Relaxed surfaces of Ag36Po5Te2Li12 (P-3)

Miller indices refer to the conventional cell with roughly a = 5.0 Å, c = 53.4 Å. A slab's termination, or an adsorbate's site, needn't be the most stable one. Unless it was free, the lattice is the bulk crystal's, which may come from another functional.

A (0001) slab (36 Ag, 12 Li, 5 Po and 2 Te atoms), relaxed in r2SCAN with the first 46 atoms held:
55
Lattice="4.9788 0 0 -2.4894 4.3118 0 0 0 65.4904" pbc="T T F"
Po 0 2.875 11.613
Li 0 0 12.514
Li 0 2.875 14.501
Po 0 0 15.404
Li 2.489 1.437 16.306
Li 0 0 18.294
Po 2.489 1.437 19.195
Li 0 2.875 20.126
Li 2.489 1.437 22.074
Te 0 2.875 22.928
Li 0 0 23.608
Li 0 2.875 25.858
Po 0 0 26.5
Ag 0.839 1.457 28.95
Ag -1.647 2.857 28.95
Ag 0.808 4.31 28.95
Ag 0 0 31.346
Ag 2.489 1.437 31.305
Ag 0 2.875 31.309
Ag 1.664 0 33.71
Ag -0.832 1.441 33.71
Ag 1.657 2.87 33.71
Ag 3.324 0 36.1
Ag 0.828 1.433 36.1
Ag -1.662 2.878 36.1
Ag 0 0 38.493
Ag 2.489 1.437 38.489
Ag 0 2.875 38.488
Ag 1.66 0 40.882
Ag -0.83 1.438 40.882
Ag 1.659 2.874 40.882
Ag 3.319 0 43.266
Ag 0.83 1.438 43.266
Ag -1.659 2.874 43.266
Ag 0 0 45.656
Ag 2.489 1.437 45.66
Ag 0 2.875 45.659
Ag 1.655 0 48.048
Ag -0.827 1.434 48.048
Ag 1.662 2.878 48.048
Ag 3.315 0 50.439
Ag 0.832 1.441 50.439
Ag -1.657 2.871 50.439
Ag 0 0 52.802
Ag 2.489 1.437 52.84
Ag 0 2.875 52.844
Li 0 0 7.383
Te 2.489 1.437 7.855
Li 0 2.875 8.754
Li 2.489 1.437 10.655
Ag 1.669 0.001 55.202
Ag 4.144 1.445 55.202
Ag 1.656 2.866 55.202
Po 0 0 57.695
Li 2.489 1.437 57.726

A (0001) slab (36 Ag, 12 Li, 5 Po and 2 Te atoms), relaxed in r2SCAN with the first 47 atoms held:
55
Lattice="4.9788 0 0 -2.4894 4.3118 0 0 0 65.7922" pbc="T T F"
Po 0 0 11.922
Li 2.489 1.437 12.825
Li 0 0 14.812
Po 2.489 1.437 15.713
Li 0 2.875 16.644
Li 2.489 1.437 18.593
Te 0 2.875 19.446
Li 0 0 20.126
Li 0 2.875 22.376
Po 0 0 23.018
Ag 0.839 1.457 25.468
Ag -1.647 2.857 25.468
Ag 0.808 4.31 25.468
Ag 2.489 1.437 27.823
Ag 0 2.875 27.827
Ag 0 0 27.865
Ag 1.664 0 30.228
Ag -0.832 1.441 30.228
Ag 1.657 2.87 30.228
Ag 3.324 0 32.619
Ag 0.828 1.433 32.619
Ag -1.662 2.878 32.619
Ag 0 0 35.011
Ag 2.489 1.437 35.008
Ag 0 2.875 35.007
Ag 1.66 0 37.4
Ag -0.83 1.438 37.4
Ag 1.659 2.874 37.4
Ag 3.319 0 39.785
Ag 0.83 1.438 39.785
Ag -1.659 2.874 39.785
Ag 0 0 42.174
Ag 2.489 1.437 42.178
Ag 0 2.875 42.177
Ag 1.655 0 44.566
Ag -0.827 1.434 44.566
Ag 1.662 2.878 44.566
Ag 3.315 0 46.957
Ag 0.832 1.441 46.957
Ag -1.657 2.871 46.957
Ag 0 0 49.32
Ag 2.489 1.437 49.358
Ag 0 2.875 49.362
Ag 1.681 0.002 51.717
Ag 4.136 1.455 51.717
Ag 1.651 2.855 51.717
Po 0 0 54.167
Li 2.489 1.437 7.568
Po 0 2.875 8.065
Li 0 0 9.065
Li 0 2.875 10.972
Li 2.489 1.437 54.851
Li 0 0 57.031
Te 2.489 1.437 57.773
Li 0 2.875 58.227
